Relaxed structures from a DFT study of these cases:
- TaCl5 adsorbed on a full inhibitor layer of (dimethylamino)trimethylsilane (bound by SiMe3(NMe2) → SiC5H14N* + ½ H2; 2.0 per nm²) on bare Mo(110)
- the reaction TaCl5 → TaCl4* + Cl* at a full inhibitor layer of (dimethylamino)trimethylsilane (bound by SiMe3(NMe2) → SiC5H14N* + ½ H2; 2.0 per nm²) on bare Mo(110)
- the reaction [C5H14NSi]* + TaCl5 → Cl* + [C5H14NSi]TaCl4* at a full inhibitor layer of (dimethylamino)trimethylsilane (bound by SiMe3(NMe2) → SiC5H14N* + ½ H2; 2.0 per nm²) on bare Mo(110)
- TaCl5 adsorbed on a full inhibitor layer of (dimethylamino)trimethylsilane (bound by SiMe3(NMe2) → SiC5H14N* + ½ H2; 2.0 per nm²), less one molecule per cell, on bare Mo(110)
- the reaction TaCl5 → TaCl4* + Cl* at a full inhibitor layer of (dimethylamino)trimethylsilane (bound by SiMe3(NMe2) → SiC5H14N* + ½ H2; 2.0 per nm²), less one molecule per cell, on bare Mo(110)

They can include metastable forms and reference structures, such as a clean host or a free molecule. Learned potentials proposed many of the starting structures, and made any amorphous part.

A slab (C15Cl5H42Mo88N3Si3Ta), relaxed in r2SCAN+rVV10 with the first 44 atoms held:
157
Lattice="12.9631 0 0 -6.1003 11.8623 0 0 0 27.5" pbc="T T F"
Mo 6.482 0 6
Mo 9.15 0.539 6
Mo 11.819 1.078 6
Mo 1.525 1.618 6
Mo 4.194 2.157 6
Mo 6.863 2.696 6
Mo 9.532 3.235 6
Mo -0.762 3.774 6
Mo 1.906 4.314 6
Mo 4.575 4.853 6
Mo 7.244 5.392 6
Mo -3.05 5.931 6
Mo -0.381 6.47 6
Mo 2.288 7.01 6
Mo 4.957 7.549 6
Mo 7.625 8.088 6
Mo -2.669 8.627 6
Mo 0 9.166 6
Mo 2.669 9.706 6
Mo 5.338 10.245 6
Mo -4.957 10.784 6
Mo -2.288 11.323 6
Mo 0 0 8.223
Mo 2.669 0.539 8.223
Mo 5.338 1.078 8.223
Mo 8.007 1.618 8.223
Mo 10.676 2.157 8.223
Mo 0.381 2.696 8.223
Mo 3.05 3.235 8.223
Mo 5.719 3.774 8.223
Mo 8.388 4.314 8.223
Mo -1.906 4.853 8.223
Mo 0.763 5.392 8.223
Mo 3.431 5.931 8.223
Mo 6.1 6.47 8.223
Mo 8.769 7.01 8.223
Mo -1.525 7.549 8.223
Mo 1.144 8.088 8.223
Mo 3.813 8.627 8.223
Mo 6.482 9.166 8.223
Mo -3.813 9.706 8.223
Mo -1.144 10.245 8.223
Mo 1.525 10.784 8.223
Mo 4.194 11.323 8.223
Mo 6.489 0.017 10.446
Mo -0.75 3.779 10.429
Mo 4.955 7.54 10.449
Mo 7.597 8.096 10.435
Mo -0.01 9.165 10.442
Mo 5.339 10.224 10.449
Mo 9.152 0.541 10.451
Mo 11.828 1.081 10.456
Mo 1.531 1.626 10.46
Mo 4.17 2.137 10.496
Mo 6.872 2.717 10.469
Mo 9.535 3.234 10.47
Mo 1.909 4.313 10.478
Mo 4.575 4.854 10.461
Mo 7.246 5.396 10.473
Mo 9.889 5.917 10.468
Mo -0.391 6.461 10.463
Mo 2.292 7.019 10.476
Mo -2.69 8.603 10.456
Mo 2.675 9.71 10.459
Mo -4.931 10.804 10.486
Mo -2.284 11.317 10.454
Mo -1.146 10.225 12.509
Mo 5.373 1.091 12.6
Mo 8.059 1.599 12.613
Mo 10.743 2.207 12.595
Mo 0.392 2.654 12.597
Mo 3.09 3.267 12.632
Mo 5.726 3.777 12.591
Mo -1.938 4.846 12.569
Mo 3.454 5.946 12.593
Mo 6.121 6.457 12.592
Mo 8.802 6.96 12.62
Mo -1.528 7.589 12.605
Mo 1.135 8.119 12.569
Mo 6.474 9.14 12.561
Mo -3.844 9.678 12.562
Mo 1.514 10.747 12.596
Mo 4.192 11.383 12.559
Mo 6.839 11.83 12.599
Mo 0.781 5.423 12.677
Mo 3.779 8.642 12.741
Mo 2.701 0.536 12.825
Mo 8.341 4.22 12.801
C -2.679 6.424 14.332
C 2.587 11.661 14.346
C 1.91 2.29 14.43
H 9.801 0.04 14.483
H -2.059 5.478 14.519
H 0.885 2.733 14.632
H 5.397 0.101 14.696
H 2.599 3.138 14.718
H 8.226 0.708 14.798
H -2.004 7.191 14.796
H -1.985 9.858 15.043
H 5.859 8.934 15.094
N 3.748 9.054 15.123
H 7.211 11.163 15.092
N -2.791 11.818 15.074
H 4.598 1.64 15.2
N 8.474 4.312 15.212
Cl 0.686 5.53 15.224
H 6.711 6.947 15.233
H 0.526 8.705 15.237
H -3.745 9.942 15.229
H 5.218 10.567 15.276
C 4.623 0.557 15.36
H 9.176 2.33 15.422
H 10.453 3.544 15.425
H 6.378 4.64 15.404
H 4.306 7.065 15.534
H 2.564 7.33 15.466
C -2.801 10.421 15.516
H 6.896 2.961 15.567
Si 9.005 5.993 15.643
C 5.071 9.532 15.569
Si 2.491 10.274 15.605
Si 2.023 0.989 15.767
C 9.44 3.331 15.767
C 7.156 3.994 15.814
C 3.506 7.761 15.797
C 0.458 0.005 15.927
H 12.555 0.671 15.925
C 7.508 7.055 15.972
H 7.802 8.108 15.966
C 0.864 9.449 15.963
H 0.094 10.22 16.018
H 4.947 0.364 16.392
H -2.681 10.339 16.607
H 5.183 9.439 16.658
Cl 3.425 4.711 16.789
H 9.425 3.342 16.864
H 7.182 4.1 16.908
H 3.494 7.877 16.891
H 0.923 8.973 16.944
H -5.656 11.292 16.859
H 7.107 6.818 16.964
H 3.9 11.637 17.189
Cl -0.373 3.237 17.306
H -2.137 5.401 17.263
C 9.89 5.957 17.292
C 3.003 11.017 17.256
C 2.614 1.381 17.497
Ta 1.226 4.904 17.475
H 3.451 2.073 17.561
H -2.835 6.985 17.58
H 2.189 11.657 17.611
H 2.933 0.429 17.938
H 3.169 10.259 18.026
H 1.814 1.761 18.131
H 9.267 5.537 18.087
Cl 0.43 6.876 18.3
Cl 1.809 4.177 19.613

A slab (C15Cl5H42Mo88N3Si3Ta), relaxed in r2SCAN+rVV10 with the first 44 atoms held:
157
Lattice="12.9631 0 0 -6.1003 11.8623 0 0 0 27.5" pbc="T T F"
Mo 6.482 0 6
Mo 9.15 0.539 6
Mo 11.819 1.078 6
Mo 1.525 1.618 6
Mo 4.194 2.157 6
Mo 6.863 2.696 6
Mo 9.532 3.235 6
Mo -0.762 3.774 6
Mo 1.906 4.314 6
Mo 4.575 4.853 6
Mo 7.244 5.392 6
Mo -3.05 5.931 6
Mo -0.381 6.47 6
Mo 2.288 7.01 6
Mo 4.957 7.549 6
Mo 7.625 8.088 6
Mo -2.669 8.627 6
Mo 0 9.166 6
Mo 2.669 9.706 6
Mo 5.338 10.245 6
Mo -4.957 10.784 6
Mo -2.288 11.323 6
Mo 0 0 8.223
Mo 2.669 0.539 8.223
Mo 5.338 1.078 8.223
Mo 8.007 1.618 8.223
Mo 10.676 2.157 8.223
Mo 0.381 2.696 8.223
Mo 3.05 3.235 8.223
Mo 5.719 3.774 8.223
Mo 8.388 4.314 8.223
Mo -1.906 4.853 8.223
Mo 0.763 5.392 8.223
Mo 3.431 5.931 8.223
Mo 6.1 6.47 8.223
Mo 8.769 7.01 8.223
Mo -1.525 7.549 8.223
Mo 1.144 8.088 8.223
Mo 3.813 8.627 8.223
Mo 6.482 9.166 8.223
Mo -3.813 9.706 8.223
Mo -1.144 10.245 8.223
Mo 1.525 10.784 8.223
Mo 4.194 11.323 8.223
Mo 6.489 0.017 10.447
Mo -0.749 3.779 10.43
Mo 4.955 7.539 10.449
Mo 7.596 8.096 10.435
Mo -0.011 9.166 10.443
Mo 5.338 10.224 10.45
Mo 9.152 0.541 10.452
Mo 11.829 1.081 10.456
Mo 1.532 1.625 10.46
Mo 4.17 2.138 10.495
Mo 6.872 2.717 10.468
Mo 9.536 3.233 10.469
Mo 1.908 4.314 10.48
Mo 4.574 4.854 10.46
Mo 7.245 5.395 10.474
Mo 9.888 5.917 10.47
Mo -0.392 6.462 10.463
Mo 2.291 7.019 10.477
Mo -2.69 8.604 10.456
Mo 2.676 9.709 10.46
Mo -4.932 10.803 10.487
Mo -2.284 11.317 10.454
Mo -1.144 10.225 12.509
Mo 5.375 1.09 12.601
Mo 8.058 1.599 12.614
Mo 10.743 2.208 12.596
Mo 0.392 2.654 12.599
Mo 3.091 3.266 12.633
Mo 5.726 3.776 12.591
Mo -1.939 4.844 12.569
Mo 3.453 5.946 12.595
Mo 6.12 6.455 12.591
Mo 8.802 6.962 12.62
Mo -1.529 7.591 12.604
Mo 1.136 8.119 12.571
Mo 6.473 9.139 12.561
Mo -3.846 9.678 12.564
Mo 1.514 10.746 12.598
Mo 4.192 11.384 12.561
Mo 6.836 11.829 12.602
Mo 0.782 5.424 12.678
Mo 3.781 8.639 12.742
Mo 2.701 0.537 12.824
Mo 8.339 4.22 12.801
C -2.677 6.421 14.331
C 1.913 2.29 14.432
C 2.584 11.654 14.351
H 9.797 0.037 14.485
H -2.062 5.471 14.518
H 0.887 2.729 14.634
H 5.402 0.089 14.708
H 2.601 3.136 14.725
H 8.22 0.7 14.801
H -1.997 7.183 14.794
H -1.98 9.854 15.038
H 5.859 8.93 15.099
N 3.747 9.049 15.129
H 7.229 11.137 15.084
N -2.789 11.813 15.07
H 4.604 1.63 15.204
N 8.469 4.315 15.212
Cl 0.688 5.519 15.222
H 6.724 6.969 15.221
H 0.522 8.717 15.245
H -3.743 9.934 15.205
H 5.217 10.562 15.288
C 4.625 0.547 15.365
H 9.162 2.33 15.424
H 10.444 3.539 15.425
H 6.375 4.654 15.402
H 4.306 7.061 15.54
H 2.563 7.323 15.463
C -2.802 10.413 15.504
H 6.883 2.971 15.567
Si 9.006 5.994 15.643
C 5.07 9.525 15.576
Si 2.495 10.272 15.617
Si 2.023 0.981 15.762
C 9.43 3.331 15.768
C 7.149 4.003 15.813
C 3.503 7.754 15.799
H 12.552 0.663 15.866
C -5.645 11.86 15.906
C 7.512 7.06 15.971
H 7.812 8.111 15.987
C 0.869 9.447 15.981
H 0.1 10.22 16.056
H 4.938 0.355 16.4
H -2.695 10.326 16.597
H 5.182 9.428 16.665
Cl 3.42 4.703 16.802
H -5.684 11.305 16.849
H 9.416 3.342 16.864
H 7.175 4.111 16.907
H 3.485 7.869 16.894
H 7.098 6.809 16.954
H 0.936 8.955 16.953
H 3.915 11.635 17.195
Cl -0.381 3.214 17.294
H -2.136 5.402 17.264
C 9.89 5.957 17.292
C 3.017 11.017 17.263
C 2.607 1.366 17.495
Ta 1.215 4.884 17.473
H 3.444 2.058 17.564
H -2.835 6.986 17.579
H 2.205 11.66 17.619
H 2.926 0.412 17.934
H 3.182 10.259 18.034
H 1.807 1.744 18.129
H 9.267 5.538 18.087
Cl 0.409 6.853 18.296
Cl 1.789 4.157 19.614

A slab (C15Cl5H42Mo88N3Si3Ta, net moment 0.9 μB), relaxed in r2SCAN+rVV10 with the first 44 atoms held:
157
Lattice="12.9631 0 0 -6.1003 11.8623 0 0 0 27.5" pbc="T T F"
Mo 6.482 0 6
Mo 9.15 0.539 6
Mo 11.819 1.078 6
Mo 1.525 1.618 6
Mo 4.194 2.157 6
Mo 6.863 2.696 6
Mo 9.532 3.235 6
Mo -0.762 3.774 6
Mo 1.906 4.314 6
Mo 4.575 4.853 6
Mo 7.244 5.392 6
Mo -3.05 5.931 6
Mo -0.381 6.47 6
Mo 2.288 7.01 6
Mo 4.957 7.549 6
Mo 7.625 8.088 6
Mo -2.669 8.627 6
Mo 0 9.166 6
Mo 2.669 9.706 6
Mo 5.338 10.245 6
Mo -4.957 10.784 6
Mo -2.288 11.323 6
Mo 0 0 8.223
Mo 2.669 0.539 8.223
Mo 5.338 1.078 8.223
Mo 8.007 1.618 8.223
Mo 10.676 2.157 8.223
Mo 0.381 2.696 8.223
Mo 3.05 3.235 8.223
Mo 5.719 3.774 8.223
Mo 8.388 4.314 8.223
Mo -1.906 4.853 8.223
Mo 0.763 5.392 8.223
Mo 3.431 5.931 8.223
Mo 6.1 6.47 8.223
Mo 8.769 7.01 8.223
Mo -1.525 7.549 8.223
Mo 1.144 8.088 8.223
Mo 3.813 8.627 8.223
Mo 6.482 9.166 8.223
Mo -3.813 9.706 8.223
Mo -1.144 10.245 8.223
Mo 1.525 10.784 8.223
Mo 4.194 11.323 8.223
Mo 6.489 0.017 10.447
Mo -0.75 3.779 10.428
Mo 4.956 7.54 10.448
Mo 7.597 8.097 10.435
Mo -0.011 9.165 10.443
Mo 9.151 0.54 10.453
Mo 11.828 1.082 10.459
Mo 1.531 1.627 10.46
Mo 4.171 2.138 10.496
Mo 6.872 2.718 10.469
Mo 9.536 3.234 10.47
Mo 1.909 4.313 10.477
Mo 4.574 4.855 10.461
Mo 7.246 5.396 10.473
Mo 9.888 5.916 10.468
Mo -0.39 6.458 10.464
Mo 2.29 7.018 10.478
Mo -2.691 8.603 10.456
Mo 2.675 9.709 10.459
Mo 5.338 10.225 10.45
Mo -4.932 10.805 10.487
Mo -2.285 11.318 10.455
Mo -1.15 10.227 12.509
Mo 5.372 1.089 12.6
Mo 8.06 1.598 12.613
Mo 10.742 2.208 12.594
Mo 0.394 2.661 12.597
Mo 3.095 3.267 12.63
Mo 5.729 3.773 12.593
Mo -1.937 4.85 12.566
Mo 3.455 5.942 12.588
Mo 6.123 6.456 12.592
Mo 8.799 6.962 12.62
Mo -1.531 7.592 12.601
Mo 1.132 8.12 12.57
Mo 6.473 9.141 12.56
Mo -3.846 9.68 12.565
Mo 1.512 10.747 12.596
Mo 4.19 11.383 12.561
Mo 6.838 11.833 12.601
Mo 0.778 5.418 12.675
Mo 3.782 8.64 12.739
Mo 2.7 0.535 12.825
Mo 8.343 4.22 12.801
C -2.675 6.426 14.33
C 1.91 2.304 14.426
C 2.577 11.644 14.352
H 9.79 0.021 14.492
H -2.052 5.483 14.519
H 0.893 2.761 14.634
H 5.381 0.065 14.707
H 2.608 3.144 14.714
H 8.216 0.688 14.808
H -2.003 7.192 14.794
H -2.03 9.846 15.05
N 3.759 9.048 15.118
H 5.872 8.962 15.099
H 7.194 11.185 15.087
N -2.811 11.816 15.073
H 4.606 1.615 15.21
N 8.487 4.307 15.206
Cl 0.674 5.609 15.237
H 6.722 6.952 15.212
H 0.517 8.684 15.168
H -3.792 9.953 15.215
H 5.204 10.584 15.281
C 4.612 0.532 15.367
H 9.204 2.329 15.405
H 10.473 3.553 15.422
H 6.392 4.629 15.405
H 4.349 7.066 15.516
H 2.602 7.302 15.461
C -2.844 10.419 15.513
H 6.914 2.95 15.566
Si 9.011 5.99 15.644
C 5.072 9.546 15.57
Si 2.479 10.244 15.602
Si 2.013 1.003 15.766
C 9.46 3.33 15.758
C 7.172 3.984 15.812
C 3.539 7.746 15.786
C 0.434 0.04 15.913
H 12.541 0.718 15.882
C 0.866 9.383 15.933
C 7.508 7.046 15.965
H 7.803 8.099 15.983
H 0.089 10.142 16.054
H 4.926 0.331 16.4
H -2.74 10.334 16.606
Cl 3.487 4.685 16.731
H 5.179 9.452 16.659
H 9.442 3.333 16.854
H 7.201 4.091 16.906
H 7.093 6.792 16.946
H 3.531 7.857 16.881
H 0.944 8.84 16.878
H -5.708 11.342 16.853
H 3.857 11.603 17.218
Cl -0.347 3.277 17.339
H -2.135 5.401 17.269
C 9.892 5.956 17.293
C 2.961 10.98 17.264
C 2.605 1.386 17.495
Ta 1.319 4.885 17.526
H 3.458 2.058 17.561
H -2.832 6.985 17.579
H 2.138 11.615 17.608
H 2.899 0.428 17.941
H 3.113 10.217 18.032
H 1.813 1.787 18.126
H 9.265 5.54 18.086
Cl 0.419 6.82 18.371
Cl 1.986 4.188 19.65

A slab (C15Cl5H42Mo88N3Si3Ta), relaxed in r2SCAN+rVV10 with the first 44 atoms held:
157
Lattice="12.9631 0 0 -6.1003 11.8623 0 0 0 27.5" pbc="T T F"
Mo 6.482 0 6
Mo 9.15 0.539 6
Mo 11.819 1.078 6
Mo 1.525 1.618 6
Mo 4.194 2.157 6
Mo 6.863 2.696 6
Mo 9.532 3.235 6
Mo -0.762 3.774 6
Mo 1.906 4.314 6
Mo 4.575 4.853 6
Mo 7.244 5.392 6
Mo -3.05 5.931 6
Mo -0.381 6.47 6
Mo 2.288 7.01 6
Mo 4.957 7.549 6
Mo 7.625 8.088 6
Mo -2.669 8.627 6
Mo 0 9.166 6
Mo 2.669 9.706 6
Mo 5.338 10.245 6
Mo -4.957 10.784 6
Mo -2.288 11.323 6
Mo 0 0 8.223
Mo 2.669 0.539 8.223
Mo 5.338 1.078 8.223
Mo 8.007 1.618 8.223
Mo 10.676 2.157 8.223
Mo 0.381 2.696 8.223
Mo 3.05 3.235 8.223
Mo 5.719 3.774 8.223
Mo 8.388 4.314 8.223
Mo -1.906 4.853 8.223
Mo 0.763 5.392 8.223
Mo 3.431 5.931 8.223
Mo 6.1 6.47 8.223
Mo 8.769 7.01 8.223
Mo -1.525 7.549 8.223
Mo 1.144 8.088 8.223
Mo 3.813 8.627 8.223
Mo 6.482 9.166 8.223
Mo -3.813 9.706 8.223
Mo -1.144 10.245 8.223
Mo 1.525 10.784 8.223
Mo 4.194 11.323 8.223
Mo 6.486 0.006 10.444
Mo 11.831 1.07 10.435
Mo 7.235 5.415 10.432
Mo -0.366 6.456 10.41
Mo -2.667 8.629 10.434
Mo -4.977 10.803 10.415
Mo 9.134 0.543 10.486
Mo 1.542 1.648 10.475
Mo 4.204 2.15 10.462
Mo 6.866 2.701 10.478
Mo 9.519 3.229 10.469
Mo -0.774 3.763 10.47
Mo 1.903 4.316 10.458
Mo 4.571 4.839 10.466
Mo -3.044 5.934 10.481
Mo 2.311 7.031 10.479
Mo 4.962 7.554 10.46
Mo 7.645 8.106 10.459
Mo -0.006 9.157 10.475
Mo 2.662 9.703 10.467
Mo 5.302 10.215 10.477
Mo -2.294 11.315 10.476
Mo -0.004 0.046 12.531
Mo 0.791 5.333 12.547
Mo 6.124 6.486 12.533
Mo 2.605 0.508 12.567
Mo 5.362 1.121 12.588
Mo 10.646 2.164 12.62
Mo 5.78 3.841 12.593
Mo 8.414 4.282 12.61
Mo -1.916 4.85 12.596
Mo 3.487 5.935 12.575
Mo -1.477 7.499 12.645
Mo 1.17 8.035 12.579
Mo 6.465 9.178 12.577
Mo 1.535 10.718 12.61
Mo 4.217 11.396 12.588
Mo 7.914 1.571 12.74
Mo 0.364 2.692 12.664
Mo 3.065 3.27 12.699
Mo 8.798 7.039 12.7
Mo -3.842 9.734 12.651
Mo -1.129 10.218 12.681
Mo 3.846 8.626 12.862
C 9.823 3.8 14.347
C 3.141 10.363 14.323
C 1.326 3.786 14.431
Cl 3.737 1.528 14.492
H 3.779 11.285 14.54
H 10.348 2.817 14.588
H 2.447 3.856 14.607
H 1.021 4.856 14.622
H 2.087 10.732 14.56
H 10.519 4.554 14.788
Ta -2.62 8.679 14.764
H 5.935 6.707 14.887
H 3.786 5.73 14.963
Cl -0.743 7.136 15.111
Cl -4.542 10.157 15.149
H 6.111 4.386 15.182
N 4.157 7.8 15.173
H 6.187 8.435 15.234
Cl 8.822 6.895 15.31
Cl -1.059 10.408 15.315
H 2.35 6.714 15.397
H 11.885 1.627 15.463
N 8.072 1.813 15.492
H 5.979 2.092 15.511
C 5.571 7.567 15.469
H 0.343 0.628 15.617
C 3.42 6.593 15.555
Si 8.485 3.546 15.679
H 6.517 0.438 15.773
Si 3.524 9.335 15.822
H 10.018 1.044 15.882
C 6.732 1.481 15.995
C 6.858 4.423 15.982
C -0.19 1.465 16.073
Si 0.85 3.003 16.134
H 7.036 5.463 16.232
H 2.573 11.812 16.223
C 9.003 0.983 16.268
H 1.172 8.626 16.25
H 5.673 10.515 16.269
H -0.951 4.694 16.5
H 5.72 7.31 16.529
H 3.611 6.342 16.607
H 4.127 3.503 16.823
C 2.005 9.005 16.845
H 6.43 3.947 16.871
C 4.848 10.13 16.873
C -0.066 4.358 17.043
H 1.938 0.505 17.149
H -0.493 1.174 17.085
H 6.66 1.621 17.086
N 2.231 2.587 17.085
H 3.627 0.999 17.157
H 0.56 5.242 17.194
H 9.01 1.268 17.328
C 9.365 3.808 17.32
H 2.801 4.588 17.278
H 1.667 9.933 17.315
H 10.302 3.256 17.399
C 3.21 3.589 17.428
H 9.601 4.87 17.431
H 4.429 10.967 17.435
C 2.624 1.264 17.519
H 2.212 8.289 17.645
H 5.262 9.425 17.598
H -0.382 4.001 18.027
H 8.726 3.523 18.161
H 3.501 3.51 18.484
H 2.644 1.207 18.617

A slab (C15Cl5H42Mo88N3Si3Ta), relaxed in r2SCAN+rVV10 with the first 44 atoms held:
157
Lattice="12.9631 0 0 -6.1003 11.8623 0 0 0 27.5" pbc="T T F"
Mo 6.482 0 6
Mo 9.15 0.539 6
Mo 11.819 1.078 6
Mo 1.525 1.618 6
Mo 4.194 2.157 6
Mo 6.863 2.696 6
Mo 9.532 3.235 6
Mo -0.762 3.774 6
Mo 1.906 4.314 6
Mo 4.575 4.853 6
Mo 7.244 5.392 6
Mo -3.05 5.931 6
Mo -0.381 6.47 6
Mo 2.288 7.01 6
Mo 4.957 7.549 6
Mo 7.625 8.088 6
Mo -2.669 8.627 6
Mo 0 9.166 6
Mo 2.669 9.706 6
Mo 5.338 10.245 6
Mo -4.957 10.784 6
Mo -2.288 11.323 6
Mo 0 0 8.223
Mo 2.669 0.539 8.223
Mo 5.338 1.078 8.223
Mo 8.007 1.618 8.223
Mo 10.676 2.157 8.223
Mo 0.381 2.696 8.223
Mo 3.05 3.235 8.223
Mo 5.719 3.774 8.223
Mo 8.388 4.314 8.223
Mo -1.906 4.853 8.223
Mo 0.763 5.392 8.223
Mo 3.431 5.931 8.223
Mo 6.1 6.47 8.223
Mo 8.769 7.01 8.223
Mo -1.525 7.549 8.223
Mo 1.144 8.088 8.223
Mo 3.813 8.627 8.223
Mo 6.482 9.166 8.223
Mo -3.813 9.706 8.223
Mo -1.144 10.245 8.223
Mo 1.525 10.784 8.223
Mo 4.194 11.323 8.223
Mo 11.821 1.063 10.445
Mo 1.53 1.623 10.448
Mo 9.554 3.233 10.445
Mo -0.75 3.769 10.399
Mo 7.253 5.377 10.443
Mo 7.6 8.09 10.431
Mo 6.467 0 10.456
Mo 9.143 0.528 10.457
Mo 4.169 2.128 10.488
Mo 6.875 2.706 10.469
Mo 1.911 4.329 10.477
Mo 4.578 4.843 10.455
Mo 9.901 5.908 10.456
Mo -0.388 6.478 10.482
Mo 2.288 6.993 10.463
Mo 4.936 7.533 10.475
Mo -2.679 8.616 10.454
Mo -0.003 9.197 10.456
Mo 2.658 9.711 10.499
Mo 5.338 10.238 10.452
Mo -4.927 10.805 10.475
Mo -2.29 11.321 10.452
Mo 0.349 2.656 12.525
Mo -1.165 10.201 12.537
Mo 5.366 1.091 12.587
Mo 8.023 1.63 12.556
Mo 10.688 2.19 12.58
Mo 3.086 3.245 12.613
Mo 5.702 3.8 12.574
Mo -1.983 4.847 12.583
Mo 6.07 6.435 12.576
Mo 8.795 6.965 12.558
Mo -1.535 7.493 12.632
Mo 3.829 8.551 12.631
Mo 6.566 9.217 12.568
Mo -3.799 9.666 12.581
Mo 4.212 11.346 12.62
Mo 6.84 11.79 12.606
Mo 0.771 5.4 12.678
Mo 1.125 8.08 12.704
Mo 2.684 0.509 12.816
Mo 8.31 4.256 12.762
Mo 3.374 5.885 12.754
Mo 1.657 10.858 12.774
C 1.805 2.267 14.299
C -2.65 6.175 14.343
H 0.787 2.737 14.49
H 9.354 6.766 14.547
Cl 5.679 8.063 14.49
Cl 0.371 9.709 14.525
H 2.502 3.093 14.648
H 4.153 10.866 14.685
C 3.075 11.216 14.706
H -1.895 6.819 14.848
H 9.272 0.435 14.918
H 5.179 0.068 15.03
H 10.826 2.462 15.123
Cl 0.474 5.107 15.131
Ta 1.521 7.292 15.114
H 6.801 11.248 15.059
N 8.22 4.316 15.152
N -3.03 11.816 15.175
H 4.37 1.62 15.317
H 8.483 2.218 15.289
H 6.245 5.055 15.293
Cl 3.483 5.907 15.323
H -2.271 9.843 15.312
H -4.041 9.966 15.308
H 6.814 2.778 15.435
H 7.489 6.295 15.431
C 4.355 0.554 15.567
Si 9.914 4.804 15.593
Si 1.761 1.036 15.678
C 7.849 3 15.709
C 7.235 5.273 15.705
C -3.117 10.434 15.669
C 0.176 0.087 15.874
C 10.853 3.212 15.922
H 12.3 0.777 15.983
H -1.065 3.422 16.143
H 4.709 9.02 16.335
Si 2.616 10.723 16.448
H 6.898 0.497 16.508
H 4.533 0.439 16.643
Cl -0.397 7.638 16.59
H 10.413 2.765 16.82
H 7.938 2.99 16.806
H 7.192 5.195 16.799
N 2.646 8.929 16.832
H -3.112 10.401 16.769
H 7.106 11.352 16.791
H 0.142 10.786 16.957
H 4.218 7.51 17.099
C 4.07 8.588 17.094
C 1.004 11.442 17.063
C 2.117 1.841 17.331
H 2.975 2.515 17.293
C 9.844 5.591 17.297
H 9.389 6.583 17.292
H 4.909 11.307 17.358
H 9.836 0.745 17.528
H 1.247 2.436 17.624
C 3.871 11.524 17.6
H -2.1 5.703 17.671
H 9.294 4.96 18.002
H 2.29 1.105 18.122
C 1.974 8.702 18.144
H 0.936 9.004 18.121
H 4.378 8.987 18.065
H 1.107 11.707 18.118
H 2.014 7.638 18.392
H 3.696 11.252 18.645
H 2.501 9.255 18.931
